Relaxed structures from a DFT study of these cases:
- the sublimation Ti2(C6H15NSi)2(NMe2)4(s) → Ti2(C6H15NSi)2(NMe2)4(g) (C6H15NSi has SMILES CC(C)(C)[Si](C)(C)[N-2]); molecular crystal, 2 formula units per primitive cell
- the sublimation 1/2 Ti2(C6H15NSi)2(NMe2)4(s) → TiC10H27N3Si(g) (C6H15NSi has SMILES CC(C)(C)[Si](C)(C)[N-2]); molecular crystal, 2 formula units per primitive cell
- gaseous Ti2(C6H15NSi)2(NMe2)4 in the saturated vapor over solid Ti2(C6H15NSi)2(NMe2)4 (C6H15NSi has SMILES CC(C)(C)[Si](C)(C)[N-2]); molecular crystal, 2 formula units per primitive cell
- gaseous TiC10H27N3Si in the saturated vapor over solid Ti2(C6H15NSi)2(NMe2)4 (C6H15NSi has SMILES CC(C)(C)[Si](C)(C)[N-2]); molecular crystal, 2 formula units per primitive cell
- gaseous Ti2(C6H15NSi)2(NMe2)4 (C6H15NSi has SMILES CC(C)(C)[Si](C)(C)[N-2]); 2 formula units per primitive cell
- gaseous TiC10H27N3Si, the monomer of Ti2(C6H15NSi)2(NMe2)4 (C6H15NSi has SMILES CC(C)(C)[Si](C)(C)[N-2]); 2 formula units per primitive cell

They can include metastable forms, forms that only their symmetry keeps from distorting, and reference structures, such as a clean host or a free molecule. Many lattices were held, and may come from another functional.

The crystal (TiC10H27N3Si), relaxed in rev-vdW-DF2 with the lattice free:
{"group": "P2_1/c", "cell": {"a": 9.76, "b": 13.272, "c": 15.058, "beta": 129.64}, "sites": [["C", "4e", 0.0309, 0.6651, 0.0221], ["C", "4e", 0.1255, 0.2072, 0.684], ["C", "4e", 0.1492, 0.1936, 0.5934], ["C", "4e", 0.2316, 0.0321, 0.3373], ["C", "4e", 0.2368, 0.639, 0.7864], ["C", "4e", 0.2438, 0.5751, 0.3544], ["C", "4e", 0.2749, 0.2051, 0.9715], ["C", "4e", 0.2829, 0.108, 0.632], ["C", "4e", 0.3409, 0.6272, 0.5399], ["C", "4e", 0.4551, 0.1476, 0.2214], ["H", "4e", 0.0205, 0.6499, 0.0897], ["H", "4e", 0.028, 0.2328, 0.159], ["H", "4e", 0.0756, 0.1367, 0.694], ["H", "4e", 0.0833, 0.5958, 0.012], ["H", "4e", 0.1305, 0.725, 0.0534], ["H", "4e", 0.1417, 0.5331, 0.275], ["H", "4e", 0.1516, 0.2289, 0.8868], ["H", "4e", 0.1714, 0.1073, 0.3038], ["H", "4e", 0.1778, 0.6922, 0.7143], ["H", "4e", 0.2057, 0.008, 0.3962], ["H", "4e", 0.2148, 0.669, 0.8453], ["H", "4e", 0.2374, 0.0381, 0.6462], ["H", "4e", 0.2484, 0.6532, 0.3301], ["H", "4e", 0.252, 0.2258, 0.7696], ["H", "4e", 0.2974, 0.0909, 0.5666], ["H", "4e", 0.31, 0.6243, 0.5986], ["H", "4e", 0.3204, 0.1351, 0.9582], ["H", "4e", 0.3486, 0.7079, 0.5232], ["H", "4e", 0.3748, 0.5405, 0.3932], ["H", "4e", 0.3769, 0.2366, 0.5016], ["H", "4e", 0.378, 0.0406, 0.3904], ["H", "4e", 0.3827, 0.6373, 0.8355], ["H", "4e", 0.416, 0.1256, 0.7136], ["H", "4e", 0.4395, 0.7032, 0.2492], ["H", "4e", 0.4442, 0.14, 0.2895], ["H", "4e", 0.4755, 0.5947, 0.5858], ["H", "4e", 0.4997, 0.0743, 0.2135], ["N", "4e", 0.0798, 0.0884, 0.0277], ["N", "4e", 0.1588, 0.5398, 0.7443], ["N", "4e", 0.2071, 0.5732, 0.4338], ["Si", "4e", 0.2369, 0.1839, 0.0782], ["Ti", "4e", 0.0099, 0.5086, 0.4112]]}

A free molecule (20 C, 54 H, 6 N, 2 Si and 2 Ti atoms), relaxed in rev-vdW-DF2:
84
pbc="F F F"
H 1.41 -3.897 -2.638
H 1.64 -2.292 -3.4
H 0.136 -3.209 -3.682
H -1.526 -3.387 -1.842
H -1.154 -2.615 -0.272
H -0.279 -4.092 -0.774
H 1.275 2.15 -2.444
H 2.504 1.616 -3.629
H 3.015 2.236 -2.034
H 3.702 -0.567 -3.189
H 3.333 -1.437 -1.676
H 4.245 0.098 -1.619
H -1.41 3.897 2.638
H -1.64 2.292 3.4
H -0.136 3.209 3.682
H 1.526 3.387 1.842
H 1.154 2.615 0.272
H 0.279 4.092 0.774
H -1.275 -2.15 2.444
H -2.504 -1.616 3.629
H -3.015 -2.236 2.034
H -3.702 0.567 3.189
H -3.333 1.437 1.676
H -4.245 -0.098 1.619
H 3.985 -3.867 3.23
H 4.58 -2.21 2.974
H 3.331 -2.532 4.206
H 2.357 -2.928 -0.023
H 4.014 -2.461 0.471
H 3.417 -4.106 0.79
H 1.667 -4.548 2.518
H 0.572 -3.38 1.736
H 0.951 -3.229 3.475
H -3.985 3.867 -3.23
H -4.58 2.21 -2.974
H -3.331 2.532 -4.206
H -1.667 4.548 -2.518
H -0.572 3.38 -1.736
H -0.951 3.229 -3.475
H -2.357 2.928 0.023
H -4.014 2.461 -0.471
H -3.417 4.106 -0.79
H 3.245 1.378 1.63
H 4.32 0.258 2.502
H 4.036 0.049 0.754
H 0.479 -0.806 4.051
H 1.145 0.821 3.781
H 2.14 -0.425 4.572
H -3.245 -1.378 -1.63
H -4.32 -0.258 -2.502
H -4.036 -0.049 -0.754
H -0.479 0.806 -4.051
H -1.145 -0.821 -3.781
H -2.14 0.425 -4.572
N 0.302 -2.304 -1.769
N 2.159 0.292 -2.007
N -0.302 2.304 1.769
N -2.159 -0.292 2.007
N 0.829 -0.544 0.872
N -0.829 0.544 -0.872
C 0.901 -2.951 -2.92
C -0.708 -3.133 -1.135
C 2.239 1.633 -2.551
C 3.412 -0.433 -2.126
C -0.901 2.951 2.92
C 0.708 3.133 1.135
C -2.239 -1.633 2.551
C -3.412 0.433 2.126
C 3.679 -2.804 3.196
C 3.123 -3.039 0.765
C 1.371 -3.482 2.488
C -3.679 2.804 -3.196
C -1.371 3.482 -2.488
C -3.123 3.039 -0.765
C 3.559 0.324 1.708
C 1.393 -0.253 3.78
C -3.559 -0.324 -1.708
C -1.393 0.253 -3.78
C 2.583 -2.605 2.136
C -2.583 2.605 -2.136
Si 2.061 -0.758 2.087
Si -2.061 0.758 -2.087
Ti 0.719 -0.557 -1.067
Ti -0.719 0.557 1.067

A free molecule (10 C, 27 H, 3 N, 1 Si and 1 Ti atoms), relaxed in rev-vdW-DF2:
42
pbc="F F F"
H 1.511 -4.376 -2.591
H 2.35 -4.005 -1.062
H 2.947 -3.315 -2.593
H 1.623 -1.565 -3.728
H 0.107 -0.993 -2.964
H 0.187 -2.622 -3.707
H 1.496 0.225 2.163
H 3.222 -0.221 2.337
H 2.002 -0.959 3.409
H 3.958 -2.467 1.577
H 2.738 -3.612 0.96
H 2.761 -3.187 2.69
H -3.637 3.118 1.393
H -3.142 3.244 -0.311
H -2.046 3.8 0.98
H -2.568 1.42 2.941
H -1.263 0.355 2.353
H -0.964 2.098 2.573
H -2.847 -0.452 0.48
H -3.64 0.736 -0.586
H -4.101 0.638 1.131
H -0.379 1.683 -2.85
H -1.672 2.764 -2.285
H -1.991 1.021 -2.492
H 0.987 2.612 1.082
H 1.513 2.587 -0.615
H 0.269 3.747 -0.09
N -0.025 -0.15 -0.238
N 1.171 -2.418 -1.835
N 1.986 -1.679 1.409
Ti 0.775 -1.663 -0.098
C 2.031 -3.576 -2.025
C 0.749 -1.87 -3.117
C 2.182 -0.605 2.373
C 2.898 -2.782 1.667
C -2.776 3.021 0.704
C -1.711 1.356 2.245
C -3.247 0.574 0.431
C -1.239 1.757 -2.165
C 0.639 2.717 0.043
C -2.174 1.61 0.802
Si -0.679 1.437 -0.39

A free molecule (10 C, 27 H, 3 N, 1 Si and 1 Ti atoms), relaxed in rev-vdW-DF2:
42
pbc="F F F"
H -3.809 -0.481 -2.512
H -3.351 -2.17 -2.168
H -3.082 -1.49 -3.793
H -1.306 0.159 -4.145
H -0.313 0.685 -2.749
H -2.022 1.201 -2.887
H 0.036 -2 2.031
H -0.827 -3.523 2.412
H -1.612 -1.953 2.729
H -2.731 -4.195 1.024
H -3.219 -3.185 -0.36
H -3.53 -2.624 1.304
H 1.603 3.692 1.956
H 2.68 3.257 0.609
H 2.793 2.386 2.161
H -0.276 2.163 2.672
H -0.545 0.604 1.848
H 0.875 0.826 2.905
H -0.707 1.853 -0.377
H 0.598 2.956 -0.889
H -0.435 3.385 0.496
H 3.354 0.15 -1.928
H 3.685 1.685 -1.093
H 2.246 1.524 -2.133
H 2.559 -0.879 2.145
H 3.55 -1.354 0.748
H 3.88 0.18 1.588
N 0.669 -0.739 -0.464
N -1.716 -0.822 -2.307
N -1.498 -2.498 0.677
Ti -0.713 -1.667 -0.884
C -3.044 -1.26 -2.708
C -1.315 0.362 -3.055
C -0.945 -2.49 2.025
C -2.799 -3.151 0.658
C 2.091 2.842 1.443
C 0.23 1.322 2.161
C 0.071 2.543 -0.012
C 2.883 0.997 -1.405
C 3.077 -0.495 1.252
C 1.033 1.838 0.957
Si 1.884 0.364 0.067
